Relaxed structures from a DFT study of one Y atom on free-standing graphene with a four-atom hole (one C and its three neighbours)

They can include metastable forms and reference structures, such as a clean host or a free molecule. Learned potentials proposed many of the starting structures, and made any amorphous part.

A slab (C68Y, net moment 1 μB), relaxed in r2SCAN+rVV10:
69
Lattice="14.7285 0 0 -7.3642 12.7552 0 0 0 14" pbc="T T F"
C 2.12 1.225 6.399
C 12.606 1.224 6.4
C 4.811 1.389 6.446
C 7.363 1.413 6.448
C 9.915 1.389 6.446
C 3.511 2.028 6.443
C 11.215 2.028 6.444
C -0.893 2.098 6.42
C 0.891 2.098 6.42
C 6.091 2.109 6.441
C 8.634 2.109 6.441
C 3.607 3.473 6.445
C 6.115 3.531 6.435
C 8.611 3.531 6.436
C 11.119 3.473 6.446
C 4.871 4.222 6.441
C 9.855 4.222 6.441
C 7.363 4.252 6.434
C 4.904 5.671 6.448
C 7.363 5.692 6.436
C 9.821 5.671 6.448
C 6.143 6.424 6.441
C 8.583 6.425 6.441
C 6.16 7.893 6.446
C 8.566 7.893 6.446
C 7.363 8.7 6.444
C 7.363 10.305 6.4
C -5.995 10.933 6.42
C 5.992 10.933 6.421
C -5.102 12.48 6.42
C 5.1 12.479 6.421
C -1.164 3.517 6.463
C 1.162 3.517 6.463
C -2.409 4.212 6.463
C 2.406 4.213 6.462
C -0.001 4.291 6.472
C -2.445 5.652 6.474
C -0.001 5.689 6.488
C 2.443 5.652 6.473
C -3.68 6.379 6.465
C -1.231 6.381 6.489
C 1.228 6.381 6.489
C 3.677 6.38 6.465
C -3.692 7.812 6.474
C -1.23 7.794 6.495
C 1.227 7.794 6.495
C 3.69 7.812 6.473
C -2.454 8.5 6.489
C -0.002 8.504 6.5
C 2.451 8.5 6.489
C -4.922 8.564 6.463
C 4.918 8.564 6.463
C -2.439 9.911 6.489
C -0.001 9.922 6.496
C 2.436 9.911 6.489
C -4.901 9.989 6.463
C 4.899 9.989 6.464
C -3.65 10.61 6.472
C -1.225 10.629 6.489
C 1.222 10.629 6.489
C 3.647 10.61 6.473
C -3.738 12.004 6.463
C -1.248 12.046 6.474
C 1.246 12.045 6.474
C 3.735 12.004 6.463
C -2.514 12.734 6.462
C 2.511 12.734 6.463
C -0.001 12.752 6.465
Y 0.003 -0.001 7.601

A slab (C68Y, net moment 1 μB), relaxed in r2SCAN+rVV10:
69
Lattice="14.7285 0 0 -7.3642 12.7552 0 0 0 14" pbc="T T F"
C -1.186 2.134 6.654
C 4.921 12.714 6.654
C 12.334 1.382 6.775
C -1.204 3.518 6.837
C 3.715 12.038 6.837
C 4.909 0.004 6.937
C 7.371 0 6.924
C 7.372 1.417 6.935
C 9.84 1.408 6.876
C 8.604 2.12 6.916
C 11.074 2.109 6.877
C 8.6 3.537 6.939
C 11.064 3.528 6.874
C -2.442 4.24 6.869
C 9.829 4.243 6.912
C -2.45 5.66 6.913
C 9.822 5.661 6.928
C -3.679 6.37 6.917
C -1.227 6.376 6.945
C -3.684 7.791 6.912
C -1.23 7.793 6.94
C -2.459 8.501 6.909
C 9.814 8.501 6.928
C -4.928 9.927 6.919
C -2.464 9.926 6.9
C 0 9.923 6.942
C -3.685 10.631 6.894
C -1.228 10.633 6.912
C 1.229 10.629 6.947
C -1.226 12.05 6.919
C 1.237 12.046 6.917
C -3.697 12.058 6.925
C 2.47 12.749 6.872
C 2.469 0.009 6.988
C 4.903 1.42 6.986
C 6.14 2.127 6.978
C 6.141 3.54 7.017
C 7.371 4.247 6.99
C 0.005 4.253 7.025
C 0.002 5.664 7.018
C 7.368 5.666 7.012
C 8.592 6.374 6.969
C 1.226 7.795 7.047
C 8.586 7.798 6.976
C -0.001 8.503 6.976
C 7.357 8.504 7.048
C 2.459 9.92 7.016
C 3.682 10.623 7.022
C 8.59 10.611 6.981
C 2.421 1.411 7.105
C 3.678 2.131 7.058
C 3.681 3.543 7.116
C 4.911 4.25 7.08
C 2.454 5.666 7.116
C 4.911 5.668 7.097
C 1.227 6.377 7.078
C 3.684 6.376 7.11
C 6.139 6.376 7.075
C 3.684 7.796 7.113
C 6.136 7.795 7.108
C 2.454 8.503 7.077
C 4.909 8.506 7.145
C 7.352 9.953 7.096
Y -7.341 12.742 7.144
C 1.216 3.528 7.194
C 2.452 4.25 7.151
C 4.916 9.937 7.188
C 1.202 2.137 7.346
C 6.114 10.645 7.339

A slab (C68Y, net moment 1 μB), relaxed in r2SCAN+rVV10:
69
Lattice="14.7285 0 0 -7.3642 12.7552 0 0 0 14" pbc="T T F"
C -5.035 12.742 6.6
C 4.842 0.004 6.732
C 9.875 0.006 6.748
C 2.239 1.385 6.728
C -3.783 12.064 6.732
C 5.012 12.742 6.69
C 7.359 0.01 6.76
C 4.821 1.416 6.75
C 7.361 1.421 6.758
C 9.905 1.416 6.761
C 12.498 1.383 6.752
C 3.552 2.116 6.789
C 6.096 2.114 6.769
C 8.628 2.115 6.774
C 11.174 2.114 6.792
C -0.923 2.193 6.782
C 0.927 2.196 6.771
C 3.625 3.53 6.822
C 6.115 3.524 6.815
C 8.611 3.523 6.821
C 11.102 3.528 6.834
C -1.16 3.582 6.846
C 1.159 3.584 6.834
C 4.877 4.227 6.837
C 7.363 4.222 6.844
C 2.413 4.258 6.847
C -0.004 9.959 6.823
C -1.246 10.658 6.808
C 1.237 10.658 6.803
C -1.259 12.069 6.767
C 1.25 12.069 6.767
C 3.767 12.063 6.763
C 9.851 4.226 6.852
C -2.413 4.257 6.864
C -0.001 4.36 6.861
C 4.892 5.645 6.885
C 7.363 5.637 6.906
C 9.836 5.644 6.909
C -2.437 5.68 6.896
C -0.002 5.747 6.886
C 2.435 5.68 6.875
C 6.129 6.341 6.926
C 8.598 6.342 6.95
C -3.674 6.371 6.921
C -1.232 6.429 6.9
C 1.23 6.429 6.886
C 3.671 6.371 6.892
C -1.236 7.841 6.9
C 1.232 7.84 6.884
C 3.681 7.791 6.92
C -2.47 8.532 6.929
C -0.003 8.546 6.871
C 2.466 8.529 6.895
C -2.484 9.953 6.886
C 2.478 9.951 6.859
C -3.722 10.645 6.922
C 3.711 10.641 6.883
C -3.685 7.792 6.96
C 6.133 7.759 7
C 8.594 7.758 7.038
C 4.912 8.481 6.99
C 9.815 8.484 7.045
C 4.928 9.907 7.044
C 7.363 8.448 7.07
C -4.93 9.909 7.136
C 7.367 9.875 7.229
C 6.13 10.561 7.257
C 8.599 10.568 7.4
Y 7.407 12.569 7.35
